Relaxed crystal structures

K3Fe2(PO4)3 (C2/c), relaxed in r2SCAN+U:
{"group": "C2/c", "cell": {"a": 16.322, "b": 9.47, "c": 16.752, "beta": 118.59}, "sites": [["K", "4c", 0.25, 0.25, 0], ["K", "4e", 0, 0.2269, 0.25], ["K", "8f", 0.078, 0.1083, 0.6808], ["K", "8f", 0.2065, 0.3644, 0.5821], ["Fe", "8f", 0.0317, 0.2566, 0.0332], ["Fe", "8f", 0.1793, 0.487, 0.8247], ["P", "8f", 0.0142, 0.4747, 0.8776], ["P", "8f", 0.1259, 0.0251, 0.4812], ["P", "8f", 0.194, 0.273, 0.1897], ["O", "8f", 0.0231, 0.3605, 0.5833], ["O", "8f", 0.0425, 0.3872, 0.4322], ["O", "8f", 0.0637, 0.4847, 0.2168], ["O", "8f", 0.0743, 0.1284, 0.5131], ["O", "8f", 0.0964, 0.1274, 0.9875], ["O", "8f", 0.1009, 0.4139, 0.8759], ["O", "8f", 0.1113, 0.1749, 0.1702], ["O", "8f", 0.1097, 0.0541, 0.3858], ["O", "8f", 0.1583, 0.368, 0.105], ["O", "8f", 0.2198, 0.3124, 0.7994], ["O", "8f", 0.2305, 0.3553, 0.28], ["O", "8f", 0.2321, 0.0407, 0.5501]]}

Fe3O4 (Imma), relaxed in r2SCAN+U:
{"group": "Imma", "cell": {"a": 5.914, "b": 5.979, "c": 8.506}, "sites": [["Fe", "4a", 0, 0, 0], ["Fe", "4c", 0.25, 0.25, 0.25], ["Fe", "4e", 0, 0.25, 0.6309], ["O", "8h", 0, 0.0041, 0.2382], ["O", "8i", 0.2358, 0.25, 0.9982]]}

Fe4O5 (Cmcm), relaxed in r2SCAN+U:
{"group": "Cmcm", "cell": {"a": 2.915, "b": 9.946, "c": 12.522}, "sites": [["Fe", "4a", 0, 0, 0], ["Fe", "8f", 0, 0.2615, 0.1158], ["Fe", "4c", 0, 0.5073, 0.25], ["O", "4c", 0, 0.1646, 0.25], ["O", "8f", 0, 0.3506, 0.5492], ["O", "8f", 0, 0.096, 0.6419]]}

K2Fe5O8 (P-3), relaxed in r2SCAN+U:
{"group": "P-3", "cell": {"a": 5.123, "c": 10.738}, "sites": [["K", "2d", "1/3", "2/3", 0.2024], ["Fe", "2d", "1/3", "2/3", 0.5094], ["Fe", "2c", 0, 0, 0.3434], ["Fe", "1a", 0, 0, 0], ["O", "2c", 0, 0, 0.1645], ["O", "6g", 0.344, -0.0061, 0.3958]]}

FeO (P-1), relaxed in r2SCAN+U:
{"group": "P-1", "cell": {"a": 3.065, "b": 3.107, "c": 25.768, "alpha": 88.88, "beta": 89.92, "gamma": 119.78}, "sites": [["Fe", "1a", 0, 0, 0], ["Fe", "2i", 0.2967, 0.6226, 0.111], ["Fe", "2i", -0.0255, -0.0563, 0.209], ["Fe", "2i", 0.6507, 0.2944, 0.306], ["Fe", "2i", 0.3253, 0.6474, 0.403], ["Fe", "1b", 0, 0, 0.5], ["O", "2i", -0.0106, -0.0188, 0.0711], ["O", "2i", 0.5855, 0.2532, 0.1604], ["O", "2i", 0.3631, 0.618, 0.2575], ["O", "2i", 0.9383, -0.0292, 0.3545], ["O", "2i", 0.7124, 0.3243, 0.4515]]}

FeO (P-1), relaxed in r2SCAN+U:
{"group": "P-1", "cell": {"a": 3.065, "b": 3.122, "c": 75.51, "alpha": 91.18, "beta": 89.77, "gamma": 119.96}, "sites": [["Fe", "1a", 0, 0, 0], ["Fe", "2i", 0.3174, 0.6801, 0.0378], ["Fe", "2i", 0.0152, 0.0499, 0.0712], ["Fe", "2i", 0.7055, 0.4201, 0.1042], ["Fe", "2i", 0.3924, 0.7867, 0.1371], ["Fe", "2i", 0.0821, 0.1676, 0.17], ["Fe", "2i", 0.7747, 0.5529, 0.203], ["Fe", "2i", 0.4676, 0.9291, 0.236], ["Fe", "2i", 0.1547, 0.2956, 0.2689], ["Fe", "2i", 0.8477, 0.6696, 0.3019], ["Fe", "2i", 0.5342, 0.0367, 0.3347], ["Fe", "2i", 0.2275, 0.4284, 0.3678], ["Fe", "2i", 0.9204, 0.8213, 0.4008], ["Fe", "2i", 0.6135, 0.2143, 0.4339], ["Fe", "2i", 0.3068, 0.6074, 0.4669], ["Fe", "1b", 0, 0, 0.5], ["O", "2i", 0.0037, 0.0164, 0.0243], ["O", "2i", 0.6181, 0.3435, 0.0547], ["O", "2i", 0.4077, 0.7506, 0.0878], ["O", "2i", 1.0045, 0.0881, 0.1205], ["O", "2i", 0.7839, 0.4822, 0.1536], ["O", "2i", 0.3781, 0.8537, 0.1865], ["O", "2i", 0.1714, 0.2565, 0.2196], ["O", "2i", 0.7666, 0.5997, 0.2523], ["O", "2i", 0.5509, -0.0012, 0.2855], ["O", "2i", 0.1465, 0.3382, 0.3182], ["O", "2i", 0.9306, 0.7326, 0.3513], ["O", "2i", 0.5244, 0.1237, 0.3843], ["O", "2i", 0.3168, 0.5189, 0.4174], ["O", "2i", 0.9106, 0.9099, 0.4504], ["O", "2i", 0.7033, 0.3052, 0.4835]]}

K4Fe13O21 (C2/m), relaxed in r2SCAN+U:
{"group": "C2/m", "cell": {"a": 15.404, "b": 9.063, "c": 6.868, "beta": 87.87}, "sites": [["K", "8j", 0.3565, 0.1862, -0.0021], ["Fe", "2a", 0, 0, 0], ["Fe", "4h", 0, 0.1702, 0.5], ["Fe", "8j", 0.3323, 0.1645, 0.495], ["Fe", "4i", 0.1676, 0, 0.2681], ["Fe", "4i", 0.1605, 0, 0.7298], ["Fe", "4i", 0.5017, 0, 0.2704], ["O", "4i", 0.13, 0, 0.0046], ["O", "2b", 0, 0.5, 0], ["O", "4i", 0.2856, 0, 0.3207], ["O", "8j", 0.1141, 0.1717, 0.3557], ["O", "4i", 0.9625, 0, 0.3123], ["O", "8j", 0.777, 0.172, 0.3301], ["O", "4i", 0.6189, 0, 0.3403], ["O", "8j", 0.4443, 0.1749, 0.339]]}

K12Fe24O41 (P-3m1), relaxed in r2SCAN+U:
{"group": "P-3m1", "cell": {"a": 9.05, "c": 13.697}, "sites": [["K", "6g", 0.3368, 0, 0], ["K", "6h", 0.333, 0, 0.5], ["Fe", "12j", 0.3339, 0.0004, 0.2482], ["Fe", "2c", 0, 0, 0.1569], ["Fe", "2c", 0, 0, 0.3624], ["Fe", "2d", "1/3", "2/3", 0.136], ["Fe", "2d", "1/3", "2/3", 0.3637], ["Fe", "2d", "1/3", "2/3", 0.6365], ["Fe", "2d", "1/3", "2/3", 0.8642], ["O", "1b", 0, 0, 0.5], ["O", "2d", "1/3", "2/3", 0], ["O", "2d", "1/3", "2/3", 0.5002], ["O", "6i", 0.8799, 0.1201, 0.1613], ["O", "6i", 0.2164, 0.7836, 0.1668], ["O", "6i", 0.5497, 0.4503, 0.167], ["O", "6i", 0.117, 0.883, 0.33], ["O", "6i", 0.45, 0.55, 0.3306], ["O", "6i", 0.7835, 0.2165, 0.3306]]}

Fe2O3 (Pna21), relaxed in r2SCAN+U:
{"group": "Pna2_1", "cell": {"a": 5.095, "b": 8.805, "c": 9.522}, "sites": [["Fe", "4a", 0.1988, 0.1523, 0.5807], ["Fe", "4a", 0.6843, 0.0335, 0.7939], ["Fe", "4a", 0.8061, 0.1596, 0.3052], ["Fe", "4a", 0.1849, 0.1494, -0.0017], ["O", "4a", 0.9768, 0.3265, 0.4243], ["O", "4a", 0.5141, 0.4869, 0.4278], ["O", "4a", 0.6497, 0.9976, 0.1972], ["O", "4a", 0.1519, 0.1616, 0.1938], ["O", "4a", 0.8512, 0.1681, 0.6682], ["O", "4a", 0.5313, 0.1685, 0.933]]}

K12Fe24O41 (Cm), relaxed in r2SCAN+U:
{"group": "Cm", "cell": {"a": 15.745, "b": 9.037, "c": 13.693, "beta": 90.27}, "sites": [["K", "4b", 0.1667, 0.1686, 0], ["K", "4b", 0.5003, 0.1679, 0.0026], ["K", "4b", 0.8301, 0.17, 0.0025], ["K", "4b", 0.1677, 0.1675, 0.5048], ["K", "4b", 0.5012, 0.1662, 0.5014], ["K", "4b", 0.8352, 0.167, 0.5045], ["Fe", "4b", 0.1674, 0.1658, 0.2571], ["Fe", "4b", 0.4992, 0.1676, 0.2503], ["Fe", "4b", 0.8307, 0.1687, 0.2545], ["Fe", "4b", 0.1681, 0.1652, 0.7526], ["Fe", "4b", 0.5018, 0.1665, 0.7515], ["Fe", "4b", 0.8348, 0.1657, 0.7556], ["Fe", "2a", 0.9753, 0, 0.1319], ["Fe", "2a", 0.3344, 0, 0.1384], ["Fe", "2a", 0.6639, 0, 0.1388], ["Fe", "2a", 0.0007, 0, 0.3661], ["Fe", "2a", 0.3325, 0, 0.3686], ["Fe", "2a", 0.6684, 0, 0.3693], ["Fe", "2a", 0.0014, 0, 0.638], ["Fe", "2a", 0.3342, 0, 0.6391], ["Fe", "2a", 0.6685, 0, 0.6395], ["Fe", "2a", 0.0041, 0, 0.871], ["Fe", "2a", 0.3345, 0, 0.8677], ["Fe", "2a", 0.6669, 0, 0.8678], ["O", "2a", 0.0207, 0, 0.0059], ["O", "2a", 0.3325, 0, 0.003], ["O", "2a", 0.6663, 0, 0.0033], ["O", "2a", 0.0013, 0, 0.5021], ["O", "2a", 0.3327, 0, 0.5039], ["O", "2a", 0.6662, 0, 0.5046], ["O", "2a", 0.4509, 0, 0.1693], ["O", "2a", 0.78, 0, 0.1732], ["O", "4b", 0.9348, 0.1889, 0.1674], ["O", "4b", 0.2692, 0.1696, 0.1713], ["O", "4b", 0.6077, 0.1833, 0.1672], ["O", "2a", 0.1177, 0, 0.67], ["O", "2a", 0.4523, 0, 0.6684], ["O", "2a", 0.7847, 0, 0.6729], ["O", "4b", 0.9412, 0.1765, 0.6695], ["O", "4b", 0.2745, 0.1753, 0.6716], ["O", "4b", 0.6081, 0.1754, 0.6705], ["O", "2a", 0.8835, 0, 0.3327], ["O", "2a", 0.2152, 0, 0.3386], ["O", "2a", 0.5517, 0, 0.3334], ["O", "4b", 0.0587, 0.1723, 0.3305], ["O", "4b", 0.3936, 0.1737, 0.336], ["O", "4b", 0.7295, 0.1749, 0.3413], ["O", "2a", 0.8852, 0, 0.8414], ["O", "2a", 0.2185, 0, 0.8348], ["O", "2a", 0.5513, 0, 0.8343], ["O", "4b", 0.0621, 0.1753, 0.8341], ["O", "4b", 0.3946, 0.177, 0.8372], ["O", "4b", 0.7279, 0.1747, 0.8359]]}

K12Fe24O41 (P2/m), relaxed in r2SCAN+U:
{"group": "P2/m", "cell": {"a": 15.744, "b": 9.071, "c": 6.8, "beta": 90.05}, "sites": [["K", "4o", 0.1713, 0.1702, 0], ["K", "2j", 0.5, 0.1662, 0], ["K", "4o", 0.3362, 0.3349, -0.0003], ["K", "2i", 0, 0.3351, 0], ["Fe", "4o", 0.1662, 0.1661, 0.5003], ["Fe", "2l", 0.5, 0.1662, 0.5], ["Fe", "4o", 0.3336, 0.3333, 0.4998], ["Fe", "2k", 0, 0.3349, 0.5], ["Fe", "2m", 0.0007, 0, 0.3014], ["Fe", "2m", 0.3327, 0, 0.2723], ["Fe", "2m", 0.6667, 0, 0.2724], ["Fe", "2n", 0.1666, 0.5, 0.2728], ["Fe", "2n", 0.4998, 0.5, 0.2737], ["Fe", "2n", 0.8335, 0.5, 0.2716], ["O", "2m", 0.3315, 0, -0.0001], ["O", "2n", 0.1637, 0.5, 0.0005], ["O", "1e", 0.5, 0.5, 0], ["O", "2m", 0.12, 0, 0.3253], ["O", "2m", 0.4493, 0, 0.3364], ["O", "2m", 0.7833, 0, 0.3377], ["O", "4o", 0.9392, 0.1799, 0.3261], ["O", "4o", 0.2759, 0.1777, 0.3355], ["O", "4o", 0.6071, 0.1773, 0.3298], ["O", "2n", 0.285, 0.5, 0.3291], ["O", "2n", 0.6161, 0.5, 0.3376], ["O", "2n", 0.9501, 0.5, 0.3375], ["O", "4o", 0.1086, 0.3224, 0.3354], ["O", "4o", 0.4419, 0.3244, 0.3363], ["O", "4o", 0.7731, 0.3257, 0.3346]]}
